Relaxed structures from a DFT study of the reaction O-Hf(NEtMe)3* + H2O → O-Hf(NEtMe)2(OH)* + HNEtMe (co-reactant's ligand exchange; following O-H* + Hf(NEtMe)4 → O-Hf(NEtMe)3* + HNEtMe; the grafted Hf is bonded to two O of the surface) on hydroxylated monoclinic ZrO2(-111), with 4.5 bridging OH per nm²

They can include metastable forms and reference structures, such as a clean host or a free molecule. Learned potentials proposed many of the starting structures, and made any amorphous part.

A slab (C6H28HfN2O79Zr36), relaxed in r2SCAN+rVV10 with the first 45 atoms held:
152
Lattice="11.9703 0 0 -4.9808 11.1149 0 0 0 30" pbc="T T F"
H 0.136 2.003 6.001
H 6.455 5.707 6.001
H 0.808 9.414 6
H 7.439 2.711 6.131
H 1.79 6.416 6.131
H -3.862 10.115 6.135
O -0.314 2.757 6.399
O 6.005 6.461 6.4
O 0.357 10.167 6.4
O 7.946 3.331 6.665
O 2.297 7.037 6.664
O -3.355 10.739 6.665
O 10.665 0.424 7.316
O 5.014 4.129 7.315
O -0.636 7.834 7.316
O 4.149 0.677 7.63
O 8.146 0.699 7.563
Zr 9.684 2.355 7.648
O -1.501 4.382 7.631
O 2.496 4.404 7.561
Zr 4.033 6.059 7.648
O -3.155 8.109 7.562
O 4.819 8.087 7.63
Zr -1.617 9.764 7.648
Zr 3.741 2.632 8.046
Zr -1.91 6.337 8.046
Zr 4.411 10.042 8.046
Zr 6.226 0.108 8.101
Zr 0.575 3.813 8.1
Zr 6.894 7.518 8.101
O 1.751 2.014 8.175
O 8.07 5.719 8.178
O 2.42 9.424 8.178
Zr 0.501 0.4 8.405
Zr 6.821 4.106 8.405
Zr 1.17 7.811 8.405
O 5.89 2.14 8.743
O 0.24 5.845 8.743
O 6.559 9.55 8.743
O -0.659 2.231 9.026
O 5.661 5.936 9.027
O 0.01 9.641 9.027
O 8.57 3.07 9.241
O 2.919 6.775 9.241
O -2.731 10.48 9.241
O 3.787 2.994 9.99
O -1.854 6.699 9.997
O 4.46 10.431 9.976
O 6.677 0.188 10.303
O 1.026 3.897 10.325
O 7.35 7.57 10.317
O 0.248 0.324 10.54
O 6.572 4.024 10.544
O 0.915 7.719 10.539
Zr 5.559 2.027 10.846
Zr -0.097 5.737 10.859
Zr 6.22 9.447 10.86
O 4.252 0.464 11.078
O -1.403 4.177 11.08
O 4.925 7.87 11.056
Zr 0.406 9.735 11.122
Zr -0.268 2.335 11.179
Zr 6.044 6.028 11.172
Zr 2.975 7.256 11.249
Zr 8.617 3.546 11.288
Zr -2.688 10.939 11.267
O 9.748 1.752 11.431
O 4.072 5.435 11.375
O -1.554 9.128 11.4
Zr 8.449 0.166 11.58
Zr 2.778 3.865 11.588
Zr -2.879 7.566 11.582
O 1.802 1.848 11.894
O 8.115 5.558 11.935
O 2.467 9.287 11.872
O 7.301 1.993 12.084
O 1.644 5.696 12.121
O -4 9.388 12.053
O 4.57 2.98 12.427
O 5.224 10.37 12.407
O -1.08 6.647 12.471
O 0.439 10.135 13.145
O -0.204 2.803 13.207
O 6.056 6.372 13.207
O 3.309 7.34 13.386
O 8.918 3.634 13.549
O -2.36 10.993 13.47
O 8.145 0.053 13.691
O 2.442 3.726 13.7
O -3.191 7.479 13.69
Zr 1.518 1.735 14.029
Zr 2.205 9.174 14.016
Zr 7.795 5.466 14.078
O 0.255 0.151 14.309
Zr 2.13 5.792 14.315
O 5.704 1.432 14.443
Zr 7.688 2.015 14.387
Zr 4.552 3.233 14.386
Zr -1.081 7.055 14.412
O 0.921 7.621 14.351
Zr -3.646 9.423 14.375
Zr 5.245 10.647 14.434
O 6.329 8.831 14.454
O 6.593 3.843 14.596
Zr -0.582 10.953 14.643
Zr -1.233 3.677 14.8
O 0.179 5.248 14.814
O 4.161 5.204 14.786
Zr 4.942 7.24 14.778
O 9.825 1.665 14.959
O -1.548 9.041 15.041
O -2.322 5.517 15.096
O 3.939 9.139 15.11
O 3.299 1.683 15.169
O 0.484 2.595 15.72
O 1.127 10.124 15.712
O 6.733 6.453 15.766
O 3 6.818 16.038
H 1.66 10.834 16.119
H 7.222 7.184 16.18
H 1.032 3.078 16.344
O 7.684 1.445 16.385
H 2.56 7.583 16.427
O -3.95 9.289 16.422
O 5.617 10.868 16.651
H 8.092 4.116 16.88
H -3.141 9.277 16.943
H 6.422 10.367 16.882
Hf 9.466 1.39 17.104
N 10.112 3.472 17.146
H 0.437 5.136 17.232
C 8.935 4.27 17.557
H 9.147 5.341 17.558
H -0.084 2.81 18.072
C -0.812 3.622 18.184
C -0.079 4.96 18.178
H -0.772 5.789 18.334
H 8.608 3.977 18.565
H 0.655 4.988 18.985
N 9.162 1.077 19.106
H 7.166 1.69 19.214
H -1.28 3.474 19.167
H 11.194 0.66 19.348
H 5.034 9.583 19.349
C 10.254 0.54 19.906
C 7.938 1.262 19.858
H 7.541 0.322 20.262
C 5.114 10.179 20.261
H 8.087 1.945 20.709
H 10.374 1.134 20.827
H 5.972 9.823 20.835
H 4.22 10.007 20.861

A slab (C6H28HfN2O79Zr36), relaxed in r2SCAN+rVV10 with the first 45 atoms held:
152
Lattice="11.9703 0 0 -4.9808 11.1149 0 0 0 30" pbc="T T F"
H 0.136 2.003 6.001
H 6.455 5.707 6.001
H 0.808 9.414 6
H 7.439 2.711 6.131
H 1.79 6.416 6.131
H -3.862 10.115 6.135
O -0.314 2.757 6.399
O 6.005 6.461 6.4
O 0.357 10.167 6.4
O 7.946 3.331 6.665
O 2.297 7.037 6.664
O -3.355 10.739 6.665
O 10.665 0.424 7.316
O 5.014 4.129 7.315
O -0.636 7.834 7.316
O 4.149 0.677 7.63
O 8.146 0.699 7.563
Zr 9.684 2.355 7.648
O -1.501 4.382 7.631
O 2.496 4.404 7.561
Zr 4.033 6.059 7.648
O -3.155 8.109 7.562
O 4.819 8.087 7.63
Zr -1.617 9.764 7.648
Zr 3.741 2.632 8.046
Zr -1.91 6.337 8.046
Zr 4.411 10.042 8.046
Zr 6.226 0.108 8.101
Zr 0.575 3.813 8.1
Zr 6.894 7.518 8.101
O 1.751 2.014 8.175
O 8.07 5.719 8.178
O 2.42 9.424 8.178
Zr 0.501 0.4 8.405
Zr 6.821 4.106 8.405
Zr 1.17 7.811 8.405
O 5.89 2.14 8.743
O 0.24 5.845 8.743
O 6.559 9.55 8.743
O -0.659 2.231 9.026
O 5.661 5.936 9.027
O 0.01 9.641 9.027
O 8.57 3.07 9.241
O 2.919 6.775 9.241
O -2.731 10.48 9.241
O 3.787 2.994 9.99
O -1.855 6.699 9.996
O 4.46 10.431 9.976
O 6.677 0.189 10.303
O 1.026 3.896 10.325
O 7.349 7.57 10.317
O 0.248 0.325 10.54
O 6.572 4.023 10.545
O 0.915 7.719 10.539
Zr 5.559 2.027 10.846
Zr -0.097 5.737 10.859
Zr 6.219 9.448 10.86
O 4.252 0.464 11.078
O -1.403 4.177 11.081
O 4.924 7.87 11.056
Zr 0.406 9.735 11.122
Zr -0.268 2.334 11.179
Zr 6.044 6.028 11.171
Zr 2.975 7.256 11.249
Zr 8.617 3.545 11.288
Zr -2.688 10.939 11.267
O 9.748 1.752 11.43
O 4.072 5.435 11.375
O -1.554 9.129 11.401
Zr 8.449 0.166 11.58
Zr 2.778 3.864 11.589
Zr -2.879 7.567 11.581
O 1.802 1.848 11.896
O 8.115 5.558 11.934
O 2.467 9.287 11.873
O 7.3 1.993 12.086
O 1.644 5.696 12.121
O -4 9.389 12.052
O 4.57 2.98 12.428
O 5.223 10.371 12.408
O -1.08 6.649 12.468
O 0.44 10.136 13.145
O -0.204 2.8 13.208
O 6.056 6.372 13.207
O 3.309 7.341 13.385
O 8.917 3.633 13.55
O -2.36 10.993 13.471
O 8.145 0.053 13.692
O 2.442 3.726 13.7
O -3.192 7.48 13.687
Zr 1.517 1.735 14.031
Zr 2.206 9.173 14.016
Zr 7.795 5.466 14.077
O 0.255 0.15 14.311
Zr 2.129 5.792 14.314
O 0.922 7.621 14.349
O 5.704 1.431 14.446
Zr 7.687 2.013 14.39
Zr 4.551 3.233 14.387
Zr -1.08 7.057 14.41
Zr -3.647 9.422 14.375
Zr 5.244 10.648 14.436
O 6.328 8.831 14.452
O 6.593 3.841 14.597
Zr -0.582 10.952 14.644
Zr -1.234 3.678 14.798
O 0.179 5.247 14.81
O 4.162 5.204 14.785
Zr 4.942 7.24 14.777
O 9.822 1.666 14.964
O -1.547 9.04 15.042
O -2.321 5.52 15.091
O 3.94 9.139 15.11
O 3.298 1.683 15.17
O 0.48 2.594 15.725
O 1.127 10.122 15.712
O 6.734 6.454 15.764
O 2.997 6.817 16.037
H 1.66 10.832 16.119
H 7.223 7.187 16.176
O 7.683 1.433 16.39
H 1.027 3.074 16.351
H 2.556 7.581 16.426
O -3.949 9.268 16.421
O 5.617 10.874 16.649
H 8.081 4.108 16.829
H -3.138 9.255 16.939
H 6.406 10.356 16.895
Hf 9.465 1.394 17.108
N 10.101 3.481 17.136
H 0.446 5.145 17.224
C 8.909 4.268 17.523
H 9.111 5.341 17.53
H -0.103 2.854 18.104
C -0.837 3.665 18.183
C -0.113 5.006 18.15
H -0.819 5.836 18.236
H 8.562 3.969 18.521
H 0.582 5.079 18.989
N 9.18 1.084 19.118
H 7.132 1.399 19.112
H -1.319 3.54 19.162
H 11.17 0.437 19.331
C 7.915 1.141 19.833
C 10.277 0.611 19.942
H 7.666 0.139 20.222
H 5.05 10.77 20.429
H 10.562 1.319 20.731
H 8.13 3.141 20.65
C 7.88 2.134 20.992
H 6.883 2.164 21.436
H 8.582 1.861 21.781

A slab (C6H28HfN2O79Zr36), relaxed in r2SCAN+rVV10 with the first 45 atoms held:
152
Lattice="11.9703 0 0 -4.9808 11.1149 0 0 0 30" pbc="T T F"
H 0.136 2.003 6.001
H 6.455 5.707 6.001
H 0.808 9.414 6
H 7.439 2.71 6.131
H 1.79 6.416 6.131
H -3.862 10.115 6.135
O -0.314 2.757 6.399
O 6.005 6.461 6.4
O 0.357 10.167 6.4
O 7.946 3.331 6.665
O 2.297 7.037 6.664
O -3.355 10.739 6.665
O 10.665 0.424 7.316
O 5.014 4.129 7.315
O -0.636 7.834 7.316
O 4.15 0.677 7.63
O 8.146 0.699 7.563
Zr 9.684 2.355 7.648
O -1.501 4.382 7.631
O 2.496 4.404 7.561
Zr 4.033 6.059 7.648
O -3.154 8.109 7.562
O 4.819 8.087 7.63
Zr -1.617 9.764 7.648
Zr 3.741 2.632 8.046
Zr -1.91 6.337 8.046
Zr 4.411 10.042 8.046
Zr 6.226 0.108 8.101
Zr 0.575 3.813 8.1
Zr 6.894 7.518 8.101
O 1.75 2.014 8.175
O 8.07 5.719 8.178
O 2.42 9.424 8.178
Zr 0.501 0.4 8.405
Zr 6.821 4.106 8.405
Zr 1.17 7.811 8.405
O 5.89 2.14 8.743
O 0.24 5.845 8.743
O 6.559 9.55 8.743
O -0.659 2.231 9.026
O 5.661 5.936 9.027
O 0.01 9.641 9.027
O 8.57 3.07 9.241
O 2.919 6.775 9.241
O -2.731 10.48 9.24
O 3.793 3.008 9.976
O -1.865 6.692 9.995
O 4.471 10.425 9.998
O 6.69 0.184 10.317
O 1.019 3.903 10.306
O 7.356 7.594 10.339
O 0.242 0.312 10.546
O 6.571 4.022 10.541
O 0.913 7.726 10.543
Zr 5.567 2.023 10.838
Zr -0.096 5.735 10.842
Zr 6.213 9.454 10.887
O 4.251 0.468 11.041
O 4.919 7.875 11.031
O -1.405 4.166 11.077
Zr -0.271 2.332 11.158
Zr 6.042 6.037 11.168
Zr 0.395 9.746 11.159
Zr -2.68 10.955 11.248
Zr 8.616 3.533 11.286
Zr 2.97 7.265 11.253
O 9.751 1.731 11.435
O 4.083 5.448 11.388
O -1.574 9.126 11.384
Zr 8.458 0.148 11.611
Zr 2.776 3.88 11.559
Zr -2.881 7.563 11.597
O 1.794 1.876 11.852
O 8.101 5.538 11.931
O 2.464 9.289 11.892
O 7.3 1.985 12.09
O 1.641 5.702 12.104
O -3.997 9.405 12.131
O 4.566 2.985 12.39
O -1.097 6.61 12.447
O 5.233 10.313 12.494
O -0.214 2.774 13.193
O 6.087 6.487 13.199
O 0.411 10.125 13.171
O 3.313 7.334 13.386
O -2.333 11.066 13.383
O 8.917 3.602 13.543
O 8.147 0.065 13.725
O 2.443 3.748 13.657
O -3.234 7.438 13.694
Zr 1.537 1.759 13.994
Zr 2.159 9.185 14.014
Zr 7.818 5.47 14.069
O 0.257 0.173 14.345
Zr 4.549 3.24 14.343
Zr 2.15 5.793 14.316
Zr -3.558 9.481 14.327
O 5.66 1.416 14.427
Zr 7.629 2.002 14.372
Zr -1.064 6.981 14.381
O 0.945 7.587 14.374
Zr 5.262 10.661 14.549
O 6.583 3.843 14.568
Zr -1.224 3.645 14.763
O 0.194 5.202 14.813
O 4.177 5.213 14.78
Zr 4.963 7.252 14.775
O -1.486 8.911 14.765
O 6.483 8.875 14.812
Zr -0.707 10.95 14.753
O 9.827 1.635 15.074
O 3.291 1.784 15.146
O -2.334 5.473 15.119
O 3.962 9.126 15.058
O 0.526 2.607 15.695
O 1.079 10.131 15.724
O 6.654 6.294 15.791
O -2.577 10.551 16.017
O 3.039 6.812 16.051
H 1.574 10.879 16.108
H 1.008 3.164 16.312
H 6.364 5.505 16.265
H 2 0.225 16.392
O 7.533 1.529 16.402
H 2.584 7.565 16.444
O 10.173 3.455 16.892
H -0.015 0.953 16.959
N 5.275 10.792 17.061
Hf 9.264 1.588 17.176
H 2.797 9.558 17.212
H 9.851 4.254 17.319
H 5.214 8.694 17.316
H -4.621 10.381 17.316
C 11.607 0.067 17.503
C 4.873 9.604 17.833
C 3.389 9.527 18.124
H 11.633 0.274 18.585
H 3.156 8.597 18.65
H 5.409 9.616 18.791
H 3.078 10.355 18.767
H 6.928 1.291 19.105
N 8.911 1.915 19.177
H 6.867 3.775 19.256
H -1.063 2.416 19.597
C 7.597 1.813 19.797
C 9.935 2.369 20.097
C 6.965 3.157 20.153
H 9.738 3.372 20.499
H 5.97 3.012 20.578
H 7.66 1.189 20.704
H 7.558 3.708 20.883
H 10.04 1.689 20.956

A slab (C6H28HfN2O79Zr36), relaxed in r2SCAN+rVV10 with the first 45 atoms held:
152
Lattice="11.9703 0 0 -4.9808 11.1149 0 0 0 30" pbc="T T F"
H 0.136 2.003 6.001
H 6.455 5.707 6.001
H 0.808 9.414 6
H 7.439 2.71 6.131
H 1.79 6.416 6.131
H -3.862 10.115 6.135
O -0.314 2.757 6.399
O 6.005 6.461 6.4
O 0.357 10.167 6.4
O 7.946 3.331 6.665
O 2.297 7.037 6.664
O -3.355 10.739 6.665
O 10.665 0.424 7.316
O 5.014 4.129 7.315
O -0.636 7.834 7.316
O 4.15 0.677 7.63
O 8.146 0.699 7.563
Zr 9.684 2.355 7.648
O -1.501 4.382 7.631
O 2.496 4.404 7.561
Zr 4.033 6.059 7.648
O -3.154 8.109 7.562
O 4.819 8.087 7.63
Zr -1.617 9.764 7.648
Zr 3.741 2.632 8.046
Zr -1.91 6.337 8.046
Zr 4.411 10.042 8.046
Zr 6.226 0.108 8.101
Zr 0.575 3.813 8.1
Zr 6.894 7.518 8.101
O 1.75 2.014 8.175
O 8.07 5.719 8.178
O 2.42 9.424 8.178
Zr 0.501 0.4 8.405
Zr 6.821 4.106 8.405
Zr 1.17 7.811 8.405
O 5.89 2.14 8.743
O 0.24 5.845 8.743
O 6.559 9.55 8.743
O -0.659 2.231 9.026
O 5.661 5.936 9.027
O 0.01 9.641 9.027
O 8.57 3.07 9.241
O 2.919 6.775 9.241
O -2.731 10.48 9.24
O 3.792 3.009 9.976
O -1.866 6.691 9.993
O 4.471 10.424 9.998
O 6.689 0.182 10.316
O 1.018 3.902 10.306
O 7.356 7.593 10.34
O 0.243 0.315 10.546
O 6.57 4.021 10.542
O 0.914 7.728 10.543
Zr 5.566 2.024 10.839
Zr -0.095 5.733 10.838
Zr 6.215 9.455 10.884
O 4.251 0.469 11.038
O 4.921 7.875 11.03
O -1.405 4.165 11.083
Zr -0.273 2.336 11.173
Zr 6.041 6.035 11.166
Zr 0.394 9.747 11.16
Zr -2.679 10.96 11.246
Zr 8.617 3.526 11.288
Zr 2.971 7.267 11.251
O 9.752 1.727 11.434
O 4.083 5.447 11.384
O -1.575 9.13 11.385
Zr 8.457 0.147 11.61
Zr 2.776 3.879 11.557
Zr -2.88 7.565 11.593
O 1.789 1.879 11.857
O 8.104 5.532 11.93
O 2.465 9.293 11.892
O 7.3 1.98 12.082
O 1.641 5.701 12.097
O -3.995 9.41 12.128
O 4.556 2.978 12.393
O -1.094 6.62 12.434
O 5.242 10.311 12.492
O -0.224 2.77 13.216
O 6.077 6.474 13.201
O 0.415 10.13 13.175
O 3.312 7.331 13.376
O -2.322 11.073 13.384
O 8.928 3.579 13.56
O 8.161 0.071 13.725
O 2.441 3.751 13.66
O -3.233 7.443 13.688
Zr 1.534 1.766 13.995
Zr 2.164 9.184 14.013
Zr 7.813 5.449 14.056
O 0.264 0.178 14.339
Zr 4.546 3.246 14.347
Zr 2.147 5.796 14.301
Zr -3.542 9.489 14.311
O 5.651 1.416 14.426
Zr 7.621 1.998 14.377
Zr -1.06 6.98 14.365
O 0.944 7.588 14.357
O 6.571 3.845 14.508
Zr 5.279 10.661 14.543
Zr -1.23 3.645 14.823
O 0.195 5.199 14.802
O 4.17 5.226 14.773
Zr 4.959 7.23 14.78
O -1.482 8.909 14.766
Zr -0.699 10.953 14.761
O 6.511 8.889 14.855
O 3.983 9.114 15.018
O 9.835 1.639 15.125
O -2.329 5.473 15.086
O 3.286 1.789 15.155
O 0.533 2.609 15.726
O 1.102 10.118 15.732
O 6.701 6.313 15.777
O 3.012 6.821 16.042
O -2.574 10.544 16.02
H 1.599 10.86 16.126
H 7.198 6.996 16.239
H 1.094 3.18 16.258
H 2.002 0.217 16.398
O 7.527 1.533 16.379
H 2.54 7.572 16.421
H 0.039 0.779 16.962
H 8.119 4.197 16.98
N 5.269 10.737 17.033
Hf 9.261 1.525 17.188
N 10.139 3.529 17.182
H 0.411 5.228 17.223
H 5.248 8.648 17.261
H 3.687 9.438 17.412
H 7.3 10.197 17.367
H 9.233 5.448 17.487
C 6.621 11.044 17.521
C 9.004 4.385 17.594
C 4.739 9.531 17.689
H -0.028 2.867 18.035
C -0.757 3.665 18.192
C -0.042 5.012 18.193
H -0.727 5.828 18.43
H 11.619 0.177 18.592
H 8.733 4.184 18.639
H 0.746 5.015 18.949
O 8.924 1.528 19.107
H -1.193 3.491 19.186
C 4.878 9.456 19.204
H 5.917 9.36 19.52
H 4.347 8.571 19.56
H 4.449 10.335 19.684
H 8.573 1.599 19.99
